Relaxed surfaces of Zn2STe (I-42d)

Miller indices refer to the conventional cell with roughly a = 5.7 Å, c = 11.4 Å. A slab's termination, or an adsorbate's site, needn't be the most stable one. Unless it was free, the lattice is the bulk crystal's, which may come from another functional.

A (110) slab (6 S, 6 Te and 12 Zn atoms), relaxed in r2SCAN+rVV10:
24
Lattice="6.9961 0 0 -2.3139 6.6024 0 0 0 24.7076" pbc="T T F"
Te 1.262 6.585 6.99
S 5.808 3.288 7.245
Zn -0.912 5.467 7.716
Zn 3.8 2.41 7.854
Zn 0.034 2.638 9.094
S 2.269 3.349 9.293
Zn 2.147 5.728 9.315
Te 6.917 0.058 9.413
Zn 3.334 2.397 11.189
S 3.431 0.042 11.26
Te 5.783 3.348 11.337
Zn -1.116 5.959 11.598
Zn 2.382 5.959 13.109
S 6.929 0.042 13.447
Te 2.285 3.348 13.37
Zn -0.164 2.397 13.518
Te 3.419 0.058 15.294
S 5.767 3.349 15.415
Zn -1.351 5.728 15.393
Zn 3.532 2.638 15.614
Zn 0.302 2.41 16.853
Zn 2.586 5.467 16.992
S 2.31 3.288 17.463
Te -2.236 6.585 17.718

A (102) slab (12 S, 12 Te and 24 Zn atoms), relaxed in r2SCAN+rVV10:
48
Lattice="5.7234 0 0 0 16.1647 0 0 0 24.6923" pbc="T T F"
Te 2.922 1.995 6.95
Te 2.854 14.056 7.004
S 2.924 6.164 7.24
S 2.846 10.139 7.29
Zn 1.843 4.223 7.62
Zn 1.941 8.121 7.773
Zn 1.581 16.15 7.801
Zn 1.677 11.971 7.94
Zn 4.194 10.286 9.157
Zn 4.368 14.113 9.151
Zn 4.181 1.834 9.259
Te 5.632 4.027 9.282
Zn 4.007 6.086 9.28
Te 5.639 8.117 9.346
S 5.622 16.126 9.347
S 5.632 12.133 9.394
Zn 1.323 0.155 11.231
S 2.79 1.999 11.213
Zn 1.585 4.021 11.305
S 2.791 6.051 11.314
Te 2.783 14.141 11.278
Te 2.788 10.115 11.383
Zn 1.366 7.919 11.531
Zn 1.104 12.134 11.452
Zn 3.966 1.992 13.24
Zn 4.228 6.207 13.161
Te 5.65 4.011 13.309
S 5.653 8.075 13.378
Zn 4.446 10.106 13.387
Te 5.644 16.15 13.415
S 5.652 12.127 13.48
Zn 4.184 13.972 13.461
S 2.77 1.993 15.299
Te 2.777 6.009 15.346
S 2.761 14.165 15.345
Zn 1.145 8.04 15.412
Te 2.77 10.1 15.41
Zn 1.319 12.292 15.433
Zn 1.506 0.013 15.541
Zn 1.333 3.84 15.535
Zn 4.539 2.155 16.753
Zn 4.803 6.005 16.919
Zn 4.443 14.141 16.891
Zn 4.704 9.904 17.072
S 5.707 3.988 17.403
S 0.062 7.963 17.453
Te 5.716 0.07 17.689
Te 0.06 12.131 17.742

A (001) slab (6 S, 6 Te and 12 Zn atoms), relaxed in r2SCAN+rVV10:
24
Lattice="5.7234 0 0 0 5.7234 0 0 0 31.3802" pbc="T T F"
Zn 1.243 1.419 8.329
Te 3.058 5.537 8.307
S 5.577 3.021 8.634
Zn 4.25 1.605 9.959
Zn 1.45 4.144 9.958
Te 0.006 0.017 11.437
S 2.842 2.853 11.382
Zn 4.06 4.258 12.819
Zn 1.661 1.461 12.85
S 2.867 5.721 14.244
Te 5.72 2.869 14.285
Zn 4.293 1.18 15.69
Zn 1.431 4.551 15.69
Te 2.865 2.869 17.096
S 5.718 5.721 17.136
Zn 1.201 1.461 18.53
Zn 4.525 4.258 18.561
Te 2.856 0.017 19.943
S 0.02 2.853 19.998
Zn 4.335 1.605 21.422
Zn 1.412 4.144 21.423
S 3.008 3.021 22.746
Zn 1.619 1.419 23.051
Te 5.527 5.537 23.073

A (103) slab (16 S, 16 Te and 32 Zn atoms), relaxed in r2SCAN+rVV10 with the first 22 atoms held:
64
Lattice="10.6987 0 0 3.0619 11.0298 0 0 0 26.9335" pbc="T T F"
S 8.376 0.645 11.487
S 9.906 6.16 11.487
Zn 10.605 1.269 11.883
Zn 12.136 6.784 11.883
S 3.026 5.1 12.279
S 4.557 10.615 12.279
Zn 3.6 0.486 12.804
Zn 5.131 6.001 12.804
Te 6.845 4.04 13.071
Te 8.376 9.555 13.071
Zn 9.199 5.113 13.467
Zn 10.73 10.628 13.467
Te 10.663 2.98 13.863
Te 12.194 8.495 13.863
Zn 2.443 3.777 14.13
Zn 3.974 9.291 14.13
S 3.783 1.92 14.655
S 5.314 7.435 14.655
Zn 6.012 2.544 15.051
Zn 7.543 8.059 15.051
S 7.601 0.86 15.447
S 9.132 6.375 15.447
Te 9.123 0.574 7.245
Te 10.349 5.563 7.216
Zn 9.355 3.107 7.619
Zn 1.992 6.087 8.241
Zn 0.739 0.737 8.321
S 3.771 4.678 8.253
S 5.365 10.188 8.308
S 9.177 9.323 9.025
S 7.556 3.836 9.145
Zn 5.749 5.287 9.113
Zn 7.392 10.684 9.147
Zn 11.178 10.393 9.477
Zn 9.592 4.906 9.633
Te 12.84 8.239 9.756
Te 11.397 2.789 9.93
Zn 3.102 3.806 10.291
Zn 4.544 9.258 10.277
Te 4.58 1.702 10.69
Te 6.144 7.239 10.705
Zn 8.678 8.103 10.899
Zn 7.071 2.493 10.98
Zn 9.68 1.752 15.947
Zn 11.181 7.421 16.041
Te 2.198 5.377 16.217
Te 3.779 10.824 16.252
Zn 4.569 6.376 16.642
Zn 3.109 0.741 16.657
Te 6.092 4.255 17
Te 7.711 9.668 17.183
Zn 8.719 5.135 17.29
Zn 10.248 10.655 17.464
S 9.91 3.169 17.773
Zn 1.491 3.488 17.775
Zn 2.969 8.955 17.83
S 11.424 8.712 17.919
S 2.873 1.963 18.64
Zn 5.033 2.514 18.621
S 4.45 7.467 18.668
Zn 6.692 7.751 18.687
Zn 8.019 3.482 19.325
Te 6.929 1.183 19.698
Te 8.436 6.095 19.709
